Relaxed structures: Fm-3m SrO(100) on P-3m1 MgCl2(0001)

5 cells of SrO(100) on 6 of MgCl2(0001), with [011] along [11-20]; the film is strained by +3.2% and −0.7% in the plane and −0.4% along its normal. The learned potential PET-MAD placed the film on the substrate, for up to three pairs of terminations. DFT then relaxed up to 6 Å on each side of the interface, with the rest of the substrate held and the rest of the film rigid, and the same atoms of each slab alone.

The interface (48 Cl, 24 Mg, 35 O and 35 Sr atoms), relaxed in r2SCAN+rVV10:
142
Lattice="3.6148 0 0 0 18.7829 0 0 0 51.84" pbc="T T F"
Cl 1.804 1.04 6.529
Cl 3.611 4.17 6.529
Cl 1.804 7.301 6.529
Cl 3.611 10.431 6.529
Cl 1.804 13.562 6.529
Cl 3.611 16.692 6.529
Mg 1.801 3.126 7.907
Mg 3.608 6.256 7.907
Mg 1.801 9.387 7.907
Mg 3.608 12.517 7.907
Mg 1.801 15.648 7.907
Mg 3.608 18.778 7.907
Cl 3.61 2.082 9.272
Cl 1.803 5.213 9.272
Cl 3.61 8.343 9.272
Cl 1.803 11.474 9.272
Cl 3.61 14.604 9.272
Cl 1.803 17.735 9.272
Cl 1.807 1.044 12.365
Cl 0 4.174 12.365
Cl 1.807 7.304 12.365
Cl 0 10.435 12.365
Cl 1.807 13.565 12.365
Cl 0 16.696 12.365
Mg 0 0 13.731
Mg 1.807 3.131 13.731
Mg 0 6.261 13.731
Mg 1.807 9.391 13.731
Mg 0 12.522 13.731
Mg 1.807 15.652 13.731
Cl 0 2.087 15.097
Cl 1.807 5.218 15.097
Cl 0 8.348 15.097
Cl 1.807 11.478 15.097
Cl 0 14.609 15.097
Cl 1.807 17.739 15.097
Cl 1.807 1.044 18.21
Cl 0 4.174 18.21
Cl 1.807 7.304 18.21
Cl 0 10.435 18.21
Cl 1.807 13.565 18.21
Cl 0 16.696 18.21
Mg 0 0 19.576
Mg 1.807 3.131 19.576
Mg 0 6.261 19.576
Mg 1.807 9.391 19.576
Mg 0 12.522 19.576
Mg 1.807 15.652 19.576
Cl 0 2.087 20.942
Cl 1.807 5.218 20.942
Cl 0 8.348 20.942
Cl 1.807 11.478 20.942
Cl 0 14.609 20.942
Cl 1.807 17.739 20.942
Cl 1.774 13.546 23.946
Cl 1.776 1.029 24.038
Cl 3.596 10.413 23.994
Cl 3.593 16.696 23.969
Cl 3.594 4.155 24.071
Cl 1.778 7.281 24.053
Mg 3.587 12.523 25.328
Mg 1.779 15.628 25.317
Mg 1.783 3.094 25.428
Mg 3.587 6.255 25.432
Mg 1.785 9.398 25.379
Mg 3.588 18.743 25.393
Cl 1.79 11.501 26.722
Cl 3.574 14.597 26.692
Cl 1.79 17.683 26.745
Cl 3.583 2.03 26.793
Cl 1.785 5.197 26.797
Cl 3.583 8.368 26.773
Sr 2.372 1.369 30.004
Sr 2.378 5.123 30.021
Sr 2.373 8.876 30.004
Sr 2.373 12.633 30.003
Sr 2.374 16.395 30.002
O 0.575 3.249 30.066
O 0.57 6.997 30.064
O 0.557 10.753 30.058
O 0.581 14.513 30.063
O 0.554 18.276 30.057
O 2.374 1.366 32.507
Sr 0.567 3.244 32.531
O 2.374 5.123 32.519
Sr 0.567 7.002 32.53
O 2.374 8.879 32.507
Sr 0.566 10.757 32.525
O 2.373 12.634 32.506
Sr 0.567 14.514 32.526
O 2.374 16.394 32.505
Sr 0.566 18.271 32.525
Sr 2.374 1.366 35.082
O 0.567 3.244 35.082
Sr 2.374 5.123 35.082
O 0.567 7.001 35.082
Sr 2.374 8.879 35.082
O 0.567 10.758 35.082
Sr 2.374 12.636 35.082
O 0.567 14.514 35.082
Sr 2.374 16.392 35.082
O 0.567 18.271 35.082
O 2.374 1.366 37.645
Sr 0.567 3.244 37.645
O 2.374 5.123 37.645
Sr 0.567 7.001 37.645
O 2.374 8.879 37.645
Sr 0.567 10.758 37.645
O 2.374 12.636 37.645
Sr 0.567 14.514 37.645
O 2.374 16.392 37.645
Sr 0.567 18.271 37.645
Sr 2.374 1.366 40.208
O 0.567 3.244 40.208
Sr 2.374 5.123 40.208
O 0.567 7.001 40.208
Sr 2.374 8.879 40.208
O 0.567 10.758 40.208
Sr 2.374 12.636 40.208
O 0.567 14.514 40.208
Sr 2.374 16.392 40.208
O 0.567 18.271 40.208
O 2.371 1.366 42.773
Sr 0.568 3.247 42.772
O 2.371 5.123 42.773
Sr 0.568 7.003 42.772
O 2.371 8.879 42.773
Sr 0.568 10.76 42.772
O 2.371 12.636 42.773
Sr 0.568 14.516 42.772
O 2.371 16.392 42.773
Sr 0.568 18.273 42.772
O 0.564 3.239 45.236
O 0.564 6.995 45.236
O 0.564 10.752 45.236
O 0.564 14.508 45.236
O 0.564 18.265 45.236
Sr 2.373 1.366 45.3
Sr 2.373 5.123 45.3
Sr 2.373 8.879 45.3
Sr 2.373 12.636 45.3
Sr 2.373 16.392 45.3

The strained slab of Fm-3m SrO(100) alone (35 O and 35 Sr atoms), relaxed in r2SCAN+rVV10:
70
Lattice="3.6148 0 0 0 18.7829 0 0 0 28.8" pbc="T T F"
Sr 2.37 1.365 6.757
O 0.562 3.24 6.812
Sr 2.37 5.122 6.757
O 0.562 6.997 6.812
Sr 2.37 8.878 6.757
O 0.562 10.754 6.812
Sr 2.37 12.635 6.757
O 0.562 14.51 6.812
Sr 2.37 16.391 6.757
O 0.562 18.267 6.812
O 2.37 1.365 9.258
Sr 0.563 3.243 9.284
O 2.37 5.121 9.258
Sr 0.563 7 9.284
O 2.37 8.878 9.258
Sr 0.563 10.756 9.284
O 2.37 12.634 9.258
Sr 0.563 14.513 9.284
O 2.37 16.391 9.258
Sr 0.563 18.269 9.284
Sr 2.371 1.365 11.837
O 0.564 3.243 11.837
Sr 2.371 5.121 11.837
O 0.564 7 11.837
Sr 2.371 8.878 11.837
O 0.564 10.756 11.837
Sr 2.371 12.635 11.837
O 0.564 14.513 11.837
Sr 2.371 16.391 11.837
O 0.564 18.269 11.837
O 2.371 1.365 14.4
Sr 0.564 3.243 14.4
O 2.371 5.121 14.4
Sr 0.564 7 14.4
O 2.371 8.878 14.4
Sr 0.564 10.756 14.4
O 2.371 12.635 14.4
Sr 0.564 14.513 14.4
O 2.371 16.391 14.4
Sr 0.564 18.269 14.4
Sr 2.371 1.365 16.963
O 0.564 3.243 16.963
Sr 2.371 5.121 16.963
O 0.564 7 16.963
Sr 2.371 8.878 16.963
O 0.564 10.756 16.963
Sr 2.371 12.635 16.963
O 0.564 14.513 16.963
Sr 2.371 16.391 16.963
O 0.564 18.269 16.963
O 2.368 1.365 19.529
Sr 0.565 3.245 19.527
O 2.368 5.121 19.529
Sr 0.565 7.002 19.527
O 2.368 8.878 19.529
Sr 0.565 10.758 19.527
O 2.368 12.634 19.529
Sr 0.565 14.515 19.527
O 2.368 16.391 19.529
Sr 0.565 18.271 19.527
O 0.561 3.237 21.991
O 0.561 6.994 21.991
O 0.561 10.75 21.991
O 0.561 14.507 21.991
O 0.561 18.263 21.991
Sr 2.37 1.365 22.055
Sr 2.37 5.121 22.055
Sr 2.37 8.878 22.055
Sr 2.37 12.635 22.055
Sr 2.37 16.391 22.055
